Relaxed structures from a DFT study of an O vacancy holding one H in amorphous InGaZnO4 (cooled at 3 K/ps)

They can include metastable forms and reference structures, such as a clean host or a free molecule. Learned potentials proposed many of the starting structures, and made any amorphous part.

A periodic cell (Ga24HIn24O95Zn24, charge -1), relaxed in r2SCAN:
168
Lattice="12.7568 0 0 0 12.7568 0 0 0 12.7568" pbc="T T T"
O 9.671 1.155 0.206
O 12.399 8.276 0.162
Zn 2.449 10.796 0.194
O 4.854 3.954 0.334
O 4.949 10.325 0.339
Ga 8.593 9.025 0.44
O 9.875 10.489 0.421
O 5.101 7.343 0.493
O 2.478 8.791 0.45
O 5.066 0.666 0.616
O 1.693 5.441 0.625
O 9.55 7.444 0.676
Zn 12.594 4.732 0.938
Ga 4.227 8.795 1.074
Zn 5.705 2.442 1.215
Zn 5.254 5.616 1.219
In 11.895 10.156 1.184
In 6.266 11.711 1.25
O 11.83 2.987 1.322
Ga 8.398 4.368 1.297
O 2.538 2.363 1.459
In 1.167 7.44 1.487
Zn 12.568 1.006 1.63
O 7.583 2.739 1.831
O 7.118 5.564 1.784
O 7.714 9.694 1.943
O 2.32 11.849 1.935
Zn 8.953 1.273 1.96
Zn 2.581 4.287 2.003
O 12.218 6.177 2.197
O 11.474 12.074 2.214
O 7.89 12.469 2.396
In 3.58 0.749 2.525
O 9.72 4.78 2.521
O 0.544 9.267 2.627
In 9.35 10.975 2.65
In 10.267 6.891 2.694
O 10.634 9.237 2.785
O 4.168 5.255 2.889
O 3.835 9.004 2.922
O 5.091 12.055 3.038
O 4.989 2.316 3.085
In 11.101 3.291 3.288
O 2.065 6.849 3.28
O 12.61 1.412 3.543
O 1.371 3.895 3.55
In 1.947 10.563 3.462
Ga 7.109 6.055 3.569
Ga 3.908 7.15 3.65
O 9.556 1.964 3.72
O 5.816 7.36 3.728
Zn 7.277 8.791 3.729
O 8.516 7.238 3.783
Zn 7.633 2.755 3.856
Ga 4.792 3.873 3.984
Zn 4.809 10.342 4.013
Ga 12.008 9.264 4.063
Zn 6.732 12.421 4.073
Ga 11.721 12.494 4.128
In 0.525 5.728 4.244
O 6.61 4.384 4.394
O 2.639 0.965 4.511
Ga 1.316 2.295 4.465
O 11.944 7.378 4.519
O 9.909 11.789 4.5
O 6.655 10.473 4.55
O 0.086 11.007 4.552
O 11.654 4.481 4.845
O 7.299 1.213 5.029
O 3.185 10.676 5.127
O 3.674 3.885 5.45
O 3.671 7.122 5.49
In 9.338 0.901 5.701
O 11.095 9.441 5.718
O 11.411 0.63 5.804
Zn 10.315 4.749 6.148
Ga 3.116 5.511 6.203
Ga 11.173 7.658 6.171
O 0.864 2.52 6.26
O 8.805 3.41 6.256
Zn 9.606 10.624 6.26
In 3.054 12.513 6.303
Zn 7.005 4.362 6.448
O 1.282 5.663 6.406
O 9.745 6.57 6.356
O 8.233 9.196 6.369
O 6.984 6.269 6.509
O 1.1 8.887 6.573
Zn 6.314 1.119 6.686
In 6.599 10.503 6.739
O 5.229 12.247 6.687
Zn 5.327 7.142 6.757
O 5.194 9.018 6.836
In 3.145 9.16 6.761
O 8.235 12.044 6.798
In 12.666 10.541 6.858
Ga 12.727 1.065 6.993
Ga 8.257 7.472 6.965
O 1.042 12.313 6.971
Zn 3.951 2.838 7.124
O 5.928 2.965 7.26
Zn 0.683 4.035 7.5
O 4.399 5.566 7.534
O 10.863 11.098 7.791
O 11.755 7.596 7.887
O 3.442 1.122 7.984
O 9.814 1.343 7.997
Ga 9.347 3.138 8.027
O 10.86 4.177 8.041
O 3.231 10.992 8.074
In 0.95 7.132 8.159
O 2.911 7.725 8.301
O 2.577 3.689 8.351
O 6.601 0.916 8.715
O 12.624 1.653 8.73
O 8.47 7.756 8.788
In 8.331 12.438 8.847
In 4.86 12.344 8.928
O 6.728 10.818 9.034
Ga 3.8 4.918 9.107
O 0.351 5.14 9.133
Zn 10.33 7.515 9.119
Ga 6.475 2.708 9.214
O 8.056 3.725 9.169
O 0.24 10.285 9.214
Ga 1.944 11.064 9.355
In 2.025 1.945 9.507
Ga 11.092 10.614 9.548
Ga 10.944 1.295 9.615
Zn 8.089 9.337 9.709
O 5.026 3.751 9.758
Ga 11.457 4.593 9.834
O 9.275 10.866 10.032
O 1.597 12.68 10.144
O 10.131 5.931 10.281
In 3.298 7.993 10.324
O 9.123 0.865 10.4
O 1.179 7.356 10.423
O 5.235 8.557 10.497
O 11.095 8.838 10.497
O 10.989 2.918 10.556
O 3.418 5.842 10.621
O 11.423 12.373 10.576
Zn 8.451 5 10.68
O 2.459 9.924 10.738
O 1.344 3.262 11.146
In 0.453 9.137 11.122
O 3.391 1.751 11.236
O 6.591 2.46 11.197
In 1.411 5.346 11.191
In 5.943 10.386 11.162
O 6.745 5.538 11.341
Ga 0.308 12.488 11.431
Ga 5.638 4.056 11.475
Zn 6.254 7.34 11.641
O 7.617 8.856 11.649
Ga 4.352 0.259 11.665
Zn 8.347 2.122 11.721
O 12.083 5.274 11.837
In 9.346 12.075 11.868
In 10.953 7.045 11.963
O 7.265 11.726 12.146
H 3.075 12.11 12.181
O 9.046 3.959 12.375
O 0.383 10.901 12.389
Ga 2.068 2.21 12.473
Zn 10.787 2.873 12.467
O 0.588 1.021 12.66

A periodic cell (Ga24HIn24O95Zn24, charge -1), relaxed in HSE06:
168
Lattice="12.7568 0 0 0 12.7568 0 0 0 12.7568" pbc="T T T"
O 9.661 1.145 0.198
O 12.415 8.28 0.16
Zn 2.421 10.804 0.242
O 4.879 3.963 0.316
Ga 8.605 9.031 0.435
O 4.98 10.324 0.352
O 9.883 10.495 0.412
O 5.095 7.348 0.496
O 2.48 8.808 0.479
O 5.066 0.668 0.603
O 1.68 5.454 0.631
O 9.573 7.455 0.651
Zn 12.578 4.752 0.944
Ga 4.232 8.803 1.077
Zn 5.687 2.45 1.223
Zn 5.251 5.62 1.217
In 11.896 10.146 1.18
In 6.259 11.74 1.237
O 11.819 2.997 1.329
Ga 8.391 4.348 1.289
O 2.552 2.364 1.453
In 1.171 7.45 1.497
Zn 12.551 1.01 1.629
O 7.576 2.734 1.845
O 7.121 5.551 1.768
Zn 8.935 1.268 1.955
Zn 2.568 4.293 2.011
O 7.756 9.676 1.956
O 2.331 11.86 1.973
O 12.208 6.2 2.205
O 11.471 12.061 2.214
O 7.896 12.445 2.383
In 3.578 0.762 2.548
O 9.722 4.776 2.491
O 0.55 9.281 2.63
In 9.364 10.967 2.638
In 10.253 6.885 2.659
O 10.646 9.232 2.774
O 4.17 5.255 2.887
O 3.852 8.993 2.924
O 5.1 12.076 3.028
O 4.974 2.327 3.089
In 11.083 3.296 3.284
O 2.067 6.838 3.275
O 12.604 1.405 3.544
Ga 7.113 6.048 3.545
In 1.921 10.585 3.484
O 1.368 3.896 3.562
O 9.563 1.958 3.718
Ga 3.912 7.153 3.651
O 5.824 7.346 3.72
Zn 7.272 8.78 3.721
O 8.525 7.216 3.762
Zn 7.65 2.757 3.879
Ga 4.797 3.884 3.985
Zn 4.791 10.366 3.998
Ga 12.008 9.257 4.059
Zn 6.752 12.401 4.064
Ga 11.713 12.49 4.123
In 0.521 5.729 4.238
O 6.614 4.391 4.391
O 2.636 0.975 4.523
Ga 1.301 2.292 4.465
O 11.983 7.389 4.538
O 0.073 11.006 4.548
O 9.902 11.78 4.489
O 6.635 10.464 4.556
O 11.638 4.495 4.819
O 7.318 1.194 5.036
O 3.173 10.69 5.126
O 3.69 3.9 5.454
O 3.68 7.121 5.487
In 9.341 0.862 5.695
O 11.1 9.439 5.712
O 11.402 0.619 5.8
Zn 10.314 4.761 6.145
Ga 3.118 5.519 6.197
Ga 11.188 7.662 6.169
O 0.838 2.521 6.252
O 8.797 3.436 6.254
O 9.752 6.589 6.349
Zn 9.602 10.602 6.269
In 3.045 12.516 6.312
O 1.289 5.664 6.406
O 8.214 9.193 6.365
Zn 7.003 4.375 6.456
O 6.975 6.279 6.569
O 1.109 8.915 6.591
Zn 6.322 1.108 6.689
In 6.59 10.496 6.736
O 5.226 12.24 6.697
Zn 5.312 7.147 6.79
In 3.141 9.181 6.773
O 8.238 12.033 6.812
O 5.177 9.028 6.861
In 12.666 10.546 6.855
O 1.032 12.316 6.947
Ga 12.718 1.063 6.987
Ga 8.265 7.476 6.973
Zn 3.952 2.842 7.128
O 5.929 2.957 7.26
Zn 0.702 4.037 7.498
O 4.367 5.57 7.551
O 10.874 11.071 7.791
O 11.774 7.579 7.877
O 3.439 1.115 7.982
O 9.811 1.344 7.99
Ga 9.344 3.134 8.011
O 10.852 4.173 8.036
O 3.22 11.005 8.081
In 0.956 7.124 8.165
O 2.898 7.738 8.295
O 2.574 3.666 8.364
O 6.596 0.91 8.717
O 12.625 1.636 8.726
O 8.507 7.784 8.781
In 4.86 12.341 8.918
In 8.318 12.43 8.852
O 6.728 10.819 9.044
Ga 3.786 4.901 9.117
O 0.349 5.137 9.137
Zn 10.356 7.514 9.121
Ga 6.473 2.705 9.207
O 8.06 3.709 9.163
O 0.238 10.299 9.235
Ga 1.946 11.059 9.372
In 2.024 1.932 9.514
Ga 10.942 1.294 9.608
Ga 11.101 10.624 9.554
Zn 8.093 9.343 9.723
O 5.033 3.757 9.757
Ga 11.454 4.586 9.82
O 9.287 10.874 10.032
O 1.594 12.675 10.15
O 10.148 5.929 10.283
In 3.296 7.988 10.304
O 9.127 0.849 10.389
O 1.175 7.355 10.422
O 5.219 8.567 10.513
O 11.11 8.836 10.502
O 10.994 2.915 10.551
O 3.39 5.847 10.607
O 11.426 12.38 10.576
Zn 8.46 4.999 10.666
O 2.455 9.901 10.73
In 0.462 9.136 11.121
O 3.375 1.725 11.235
O 6.595 2.463 11.18
O 1.364 3.266 11.15
In 1.401 5.348 11.198
In 5.939 10.386 11.17
O 6.753 5.55 11.318
Ga 0.306 12.485 11.433
Ga 5.665 4.063 11.463
Zn 6.249 7.348 11.648
Ga 4.347 0.249 11.665
Zn 8.351 2.117 11.693
O 7.614 8.866 11.656
O 12.084 5.284 11.844
In 9.338 12.073 11.864
In 10.976 7.055 11.95
O 7.266 11.721 12.146
H 3.075 12.081 12.175
O 9.034 3.943 12.368
O 0.38 10.9 12.393
Ga 2.067 2.203 12.474
Zn 10.778 2.867 12.466
O 0.589 1.016 12.663

A periodic cell (Ga24HIn24O95Zn24, charge +1), relaxed in r2SCAN:
168
Lattice="12.7568 0 0 0 12.7568 0 0 0 12.7568" pbc="T T T"
O 12.35 8.324 0.051
Zn 2.446 10.646 0.082
O 9.607 1.186 0.195
O 4.752 10.389 0.27
O 4.873 3.945 0.379
O 2.505 8.616 0.367
Ga 8.543 9.02 0.363
O 9.751 10.551 0.388
O 5.241 7.4 0.533
O 1.723 5.363 0.609
O 9.454 7.446 0.682
O 5.341 0.754 0.994
Zn 12.737 4.553 1.005
Ga 4.219 8.772 1.057
In 11.833 10.173 1.096
Zn 5.254 5.653 1.202
O 11.784 2.934 1.362
Ga 8.442 4.407 1.362
In 1.096 7.419 1.41
In 6.201 11.505 1.371
O 2.642 2.313 1.475
Zn 5.777 2.613 1.506
Zn 12.522 0.985 1.586
O 11.984 6.251 1.701
O 2.414 11.809 1.709
O 7.106 5.571 1.799
O 7.591 9.721 1.841
Zn 8.897 1.288 1.971
O 7.649 2.823 1.976
Zn 2.625 4.243 1.994
O 11.466 12.077 2.153
O 7.861 12.449 2.35
In 3.665 0.708 2.549
O 0.528 9.274 2.525
O 9.724 4.809 2.632
In 9.308 10.972 2.632
In 10.237 6.934 2.743
O 10.613 9.259 2.737
O 4.153 5.294 2.878
O 3.834 8.948 2.905
O 5.024 11.91 3.147
O 1.937 6.806 3.229
O 4.95 2.358 3.252
In 1.967 10.591 3.305
In 11.115 3.274 3.351
O 12.614 1.391 3.512
O 1.298 3.889 3.478
Ga 7.102 6.085 3.565
Ga 3.784 7.126 3.6
Zn 7.271 8.826 3.676
O 9.576 1.949 3.755
O 8.464 7.306 3.75
O 5.769 7.335 3.917
Zn 7.741 2.861 4.009
Ga 12.024 9.273 3.999
Zn 6.698 12.453 4.046
Ga 4.78 3.953 4.054
Ga 11.727 12.469 4.078
Zn 4.821 10.197 4.27
Ga 1.311 2.275 4.407
O 6.595 4.458 4.439
In 0.585 5.694 4.393
O 11.902 7.324 4.396
O 2.618 0.939 4.455
O 6.8 10.505 4.497
O 0.106 10.999 4.474
O 9.929 11.75 4.47
O 11.672 4.482 4.91
O 7.307 1.229 5.015
O 3.038 10.657 5.066
O 3.561 7.117 5.449
O 3.606 3.956 5.458
O 11.406 0.629 5.745
In 9.34 0.822 5.663
O 11.135 9.415 5.675
Zn 5.472 7.315 6.081
Ga 11.201 7.641 6.14
O 0.885 2.524 6.22
Zn 10.29 4.791 6.19
Zn 9.629 10.589 6.238
In 3.019 12.47 6.221
O 8.716 3.53 6.307
Ga 3.161 5.554 6.345
O 9.718 6.613 6.253
O 5.089 9.191 6.256
Zn 6.933 4.488 6.475
O 1.299 5.673 6.459
O 1.011 8.805 6.548
O 8.264 9.196 6.494
Zn 6.282 1.121 6.627
O 6.981 6.367 6.61
O 5.205 12.257 6.614
In 3.06 9.107 6.714
In 6.644 10.516 6.686
In 12.689 10.542 6.831
O 8.245 12.064 6.757
Ga 12.708 1.068 6.915
O 1.03 12.334 6.944
Zn 3.885 2.804 7.024
Ga 8.322 7.477 7.099
O 5.883 2.995 7.199
Zn 0.693 4.035 7.469
O 4.497 5.613 7.57
O 10.872 11.146 7.734
O 3.41 1.105 7.929
O 11.701 7.445 7.886
O 9.799 1.383 7.967
Ga 9.278 3.166 8.049
O 3.186 10.934 7.988
O 10.747 4.253 8.121
In 0.913 7.124 8.194
O 2.617 3.712 8.288
O 2.862 7.763 8.325
O 6.547 0.937 8.71
O 12.614 1.669 8.662
In 4.843 12.251 8.819
In 8.299 12.465 8.793
O 8.527 7.72 8.921
O 6.755 10.764 8.877
Ga 6.407 2.748 9.031
Ga 3.878 4.893 9.092
O 0.385 5.024 9.169
O 0.302 10.374 9.152
In 1.923 1.928 9.283
O 8.024 3.623 9.341
Zn 10.404 7.587 9.3
Ga 1.997 11.073 9.353
Ga 11.055 10.726 9.502
Ga 10.914 1.31 9.57
Zn 8.063 9.386 9.7
O 5.003 3.621 9.84
Ga 11.456 4.586 9.876
O 9.211 10.978 10.038
O 1.752 12.721 10.225
O 9.068 0.908 10.368
O 1.147 7.312 10.448
In 3.224 7.945 10.375
O 11.085 9.07 10.386
O 10.226 5.977 10.467
O 5.154 8.519 10.464
O 11.449 12.443 10.497
O 10.989 2.881 10.564
O 3.443 5.786 10.618
Zn 8.478 5.16 10.697
O 2.477 10.002 10.823
In 0.357 9.144 11.011
In 5.634 10.459 10.986
H 3.248 0.323 11.07
O 1.921 3.066 11.075
In 1.482 5.192 11.166
O 6.72 5.543 11.308
O 6.503 2.3 11.435
Ga 0.3 12.509 11.396
Ga 5.648 4.063 11.516
O 3.707 0.969 11.649
Zn 8.439 2.295 11.572
Zn 6.256 7.394 11.595
O 7.482 9.036 11.622
O 12.198 4.984 11.815
Ga 5.609 0.75 11.935
In 9.194 12.15 11.861
O 6.884 12.055 12.006
O 0.374 10.916 12.329
O 9.048 4.025 12.404
In 11.071 6.702 12.362
Ga 2.261 1.985 12.508
Zn 10.797 2.862 12.479
O 0.63 1.04 12.63

A periodic cell (Ga24HIn24O95Zn24, charge +1), relaxed in HSE06:
168
Lattice="12.7568 0 0 0 12.7568 0 0 0 12.7568" pbc="T T T"
O 12.363 8.33 0.042
Zn 2.421 10.635 0.116
O 9.586 1.175 0.187
O 4.758 10.386 0.29
O 4.9 3.951 0.374
O 2.493 8.63 0.411
Ga 8.549 9.03 0.36
O 9.756 10.562 0.376
O 5.223 7.4 0.537
O 1.708 5.363 0.608
O 9.472 7.463 0.668
O 5.343 0.754 1.006
Zn 12.71 4.57 0.991
Ga 4.214 8.771 1.068
In 11.837 10.166 1.09
Zn 5.26 5.655 1.208
O 11.778 2.937 1.366
Ga 8.44 4.399 1.362
In 1.092 7.42 1.422
In 6.202 11.507 1.374
O 2.658 2.306 1.465
Zn 5.769 2.615 1.518
Zn 12.524 0.985 1.588
O 11.976 6.273 1.684
O 2.416 11.81 1.742
O 7.114 5.569 1.799
O 7.613 9.733 1.842
Zn 8.877 1.293 1.968
O 7.644 2.83 1.994
Zn 2.609 4.242 1.997
O 11.47 12.065 2.147
O 7.867 12.438 2.343
O 0.526 9.279 2.53
In 3.668 0.712 2.564
O 9.736 4.81 2.606
In 9.328 10.983 2.607
In 10.235 6.932 2.72
O 10.616 9.266 2.723
O 4.151 5.299 2.881
O 3.844 8.93 2.915
O 5.031 11.921 3.14
O 1.926 6.791 3.233
O 4.938 2.371 3.26
In 11.104 3.279 3.346
In 1.939 10.607 3.323
O 12.611 1.384 3.514
O 1.295 3.885 3.49
Ga 7.108 6.085 3.558
Ga 3.775 7.122 3.601
O 8.476 7.295 3.732
Zn 7.286 8.827 3.669
O 9.582 1.952 3.756
O 5.784 7.333 3.918
Zn 7.744 2.862 4.027
Ga 12.015 9.271 3.992
Zn 6.712 12.442 4.04
Ga 4.78 3.965 4.059
Ga 11.725 12.466 4.074
Zn 4.808 10.209 4.264
Ga 1.303 2.27 4.409
O 6.595 4.468 4.443
In 0.582 5.685 4.402
O 11.903 7.322 4.393
O 2.62 0.945 4.463
O 6.784 10.5 4.495
O 0.095 10.997 4.466
O 9.929 11.746 4.451
O 11.657 4.492 4.891
O 7.322 1.218 5.021
O 3.027 10.67 5.062
O 3.575 7.114 5.447
O 3.619 3.969 5.466
In 9.346 0.796 5.647
O 11.399 0.619 5.745
O 11.148 9.412 5.671
Zn 5.491 7.348 6.041
Ga 11.197 7.642 6.13
O 0.863 2.523 6.212
Zn 10.288 4.798 6.199
Zn 9.633 10.574 6.24
In 3.013 12.472 6.226
O 8.705 3.554 6.324
Ga 3.172 5.565 6.349
O 9.715 6.623 6.26
O 5.079 9.211 6.26
Zn 6.925 4.504 6.486
O 1.31 5.673 6.457
O 8.252 9.192 6.454
Zn 6.292 1.115 6.631
O 6.963 6.384 6.649
O 1.025 8.827 6.565
O 5.203 12.257 6.613
In 3.063 9.121 6.718
In 6.65 10.516 6.673
In 12.693 10.541 6.84
O 8.262 12.065 6.759
Ga 12.703 1.066 6.91
O 1.022 12.332 6.917
Zn 3.885 2.808 7.033
Ga 8.319 7.488 7.099
O 5.884 2.986 7.205
Zn 0.715 4.034 7.476
O 4.478 5.583 7.594
O 10.882 11.116 7.736
O 3.408 1.091 7.93
O 11.714 7.432 7.866
O 9.806 1.388 7.971
O 3.18 10.937 7.991
Ga 9.275 3.162 8.051
O 10.736 4.252 8.132
In 0.916 7.126 8.186
O 2.608 3.68 8.307
O 2.859 7.759 8.3
O 6.544 0.927 8.717
O 12.626 1.656 8.66
O 6.763 10.774 8.842
In 4.857 12.227 8.799
In 8.296 12.459 8.79
O 8.551 7.766 8.904
Ga 6.403 2.739 9.029
Ga 3.865 4.861 9.106
O 0.382 5.024 9.176
O 0.312 10.39 9.165
In 1.923 1.905 9.289
O 8.022 3.602 9.348
Zn 10.419 7.593 9.29
Ga 2.01 11.065 9.37
Ga 11.061 10.732 9.509
Ga 10.919 1.312 9.568
Zn 8.035 9.401 9.72
O 5.014 3.618 9.851
Ga 11.454 4.587 9.877
O 9.216 10.986 10.04
O 1.765 12.712 10.237
In 3.228 7.931 10.333
O 9.073 0.89 10.359
O 1.155 7.322 10.428
O 11.107 9.075 10.379
O 10.231 5.985 10.47
O 5.136 8.535 10.483
O 11.463 12.449 10.486
O 10.993 2.878 10.567
O 3.414 5.783 10.604
Zn 8.483 5.156 10.704
O 2.479 9.978 10.825
In 0.369 9.143 11.005
In 5.557 10.482 10.993
H 3.269 0.311 11.073
O 1.922 3.052 11.074
In 1.474 5.187 11.166
O 6.722 5.552 11.301
O 6.502 2.294 11.441
Ga 0.304 12.503 11.393
Zn 8.436 2.288 11.544
Ga 5.672 4.062 11.517
O 3.721 0.959 11.648
Zn 6.25 7.409 11.609
O 7.479 9.038 11.632
O 12.198 5.007 11.808
In 9.168 12.147 11.855
Ga 5.614 0.756 11.955
O 6.868 12.055 12.013
In 11.081 6.725 12.35
O 0.376 10.913 12.33
O 9.035 4.01 12.405
Ga 2.268 1.974 12.504
Zn 10.777 2.844 12.485
O 0.642 1.024 12.633

A periodic cell (Ga24HIn24O95Zn24, charge +1), relaxed in r2SCAN:
168
Lattice="12.7568 0 0 0 12.7568 0 0 0 12.7568" pbc="T T T"
O 4.959 10.311 0.143
Zn 2.462 10.661 0.07
O 9.628 1.106 0.213
O 12.395 8.273 0.152
O 4.833 3.912 0.384
O 2.54 8.648 0.36
O 9.832 10.481 0.423
O 5.217 7.352 0.52
Ga 8.592 8.969 0.495
O 5.145 0.659 0.603
O 1.681 5.414 0.631
O 9.572 7.421 0.676
Zn 12.571 4.722 0.942
Ga 4.274 8.785 1.022
Zn 5.248 5.606 1.223
In 11.869 10.146 1.178
Zn 5.725 2.446 1.33
O 11.796 2.983 1.323
Ga 8.389 4.343 1.335
In 6.168 11.616 1.274
O 2.516 2.351 1.49
In 1.165 7.415 1.469
Zn 12.498 1.013 1.63
O 2.438 11.765 1.712
O 7.118 5.558 1.777
O 7.586 2.732 1.902
O 7.639 9.715 1.901
Zn 8.917 1.253 1.984
Zn 2.564 4.286 2.021
O 12.217 6.17 2.206
O 11.44 12.077 2.197
O 7.822 12.443 2.344
In 3.562 0.746 2.49
O 9.717 4.774 2.542
O 0.544 9.269 2.583
In 9.319 10.993 2.646
In 10.269 6.885 2.698
O 10.612 9.257 2.778
O 4.149 5.267 2.881
O 3.84 9.041 2.858
O 5.037 12.035 3.041
O 4.952 2.301 3.142
In 11.113 3.287 3.303
O 2.05 6.875 3.284
In 1.981 10.572 3.34
O 12.577 1.421 3.54
O 1.314 3.907 3.536
Ga 7.09 6.087 3.549
Ga 3.887 7.178 3.636
O 9.563 1.963 3.745
O 5.79 7.385 3.703
Zn 7.241 8.808 3.713
O 8.501 7.269 3.766
Zn 7.675 2.799 3.917
Ga 4.77 3.893 3.983
Ga 12.011 9.282 4.038
Zn 4.792 10.321 4.077
Zn 6.696 12.443 4.052
Ga 11.708 12.497 4.116
In 0.509 5.749 4.254
O 2.582 0.932 4.447
Ga 1.296 2.301 4.439
O 6.588 4.414 4.375
O 11.921 7.401 4.517
O 6.654 10.49 4.548
O 0.109 11.021 4.495
O 9.893 11.799 4.494
O 11.631 4.493 4.872
O 7.318 1.216 5.018
O 3.121 10.67 5.09
O 3.631 3.937 5.436
O 3.649 7.177 5.485
In 9.345 0.873 5.713
O 11.095 9.482 5.703
O 11.42 0.615 5.81
Zn 10.199 4.782 6.031
O 0.885 2.545 6.248
Ga 3.108 5.569 6.202
Ga 11.205 7.716 6.19
O 8.717 3.519 6.302
Zn 9.605 10.645 6.282
In 3.036 12.521 6.255
Zn 6.922 4.467 6.395
O 1.276 5.7 6.423
O 9.732 6.628 6.392
O 6.947 6.362 6.452
O 8.209 9.277 6.473
Zn 6.272 1.168 6.616
O 1.043 8.894 6.603
O 5.185 12.305 6.609
Zn 5.291 7.217 6.765
O 5.142 9.09 6.789
In 3.091 9.186 6.775
In 6.556 10.563 6.751
In 12.675 10.601 6.79
O 8.232 12.062 6.819
Ga 12.738 1.095 6.979
Ga 8.199 7.554 6.985
O 1.053 12.344 6.98
Zn 3.846 2.851 7.065
O 5.849 3.043 7.173
Zn 0.745 4.066 7.504
O 4.388 5.626 7.546
O 10.902 11.17 7.769
O 11.692 7.533 7.931
O 3.395 1.157 7.96
O 9.818 1.45 7.984
Ga 9.282 3.218 8.06
O 3.231 11.029 8.106
O 10.638 4.457 8.175
In 0.911 7.167 8.188
O 2.583 3.716 8.38
O 2.864 7.8 8.362
O 6.598 1.005 8.624
Zn 10.18 6.486 8.56
O 12.614 1.696 8.714
O 8.533 7.539 8.803
In 4.817 12.443 8.903
In 8.249 12.411 8.857
Ga 6.392 2.787 9.015
O 6.504 11.019 9.037
Ga 3.807 4.95 9.11
O 0.325 5.107 9.156
O 0.257 10.287 9.248
O 8.004 3.634 9.312
Ga 1.946 11.103 9.38
In 2.013 1.966 9.532
Ga 11.106 10.623 9.493
Ga 10.929 1.308 9.563
O 5.011 3.728 9.775
Ga 11.514 4.537 10.014
Zn 8.919 8.902 10.028
O 9.251 10.852 9.997
O 1.608 12.705 10.197
O 9.059 0.827 10.395
O 10.096 5.854 10.412
In 3.249 8.011 10.403
O 5.235 8.404 10.45
O 1.152 7.379 10.455
O 10.962 2.861 10.598
O 3.42 5.84 10.643
O 10.984 8.949 10.569
O 11.416 12.401 10.56
Zn 8.431 4.973 10.768
O 2.489 10.041 10.847
In 6.09 10.183 10.968
In 0.39 9.161 11.112
O 1.304 3.248 11.167
In 1.434 5.338 11.21
O 3.36 1.757 11.295
O 6.375 2.21 11.321
O 6.707 5.427 11.392
Ga 0.294 12.503 11.446
Ga 4.912 0.843 11.487
Ga 5.574 3.982 11.511
Zn 8.287 2.122 11.645
Zn 6.254 7.245 11.62
O 7.693 8.807 11.64
H 6.993 12.578 11.697
O 12.105 5.279 11.832
In 9.551 12.066 11.828
In 10.959 7.086 11.901
O 7.314 11.74 12.066
O 8.963 3.849 12.399
O 0.356 10.908 12.386
Ga 2.034 2.205 12.508
Zn 10.727 2.779 12.509
O 0.563 1.016 12.687
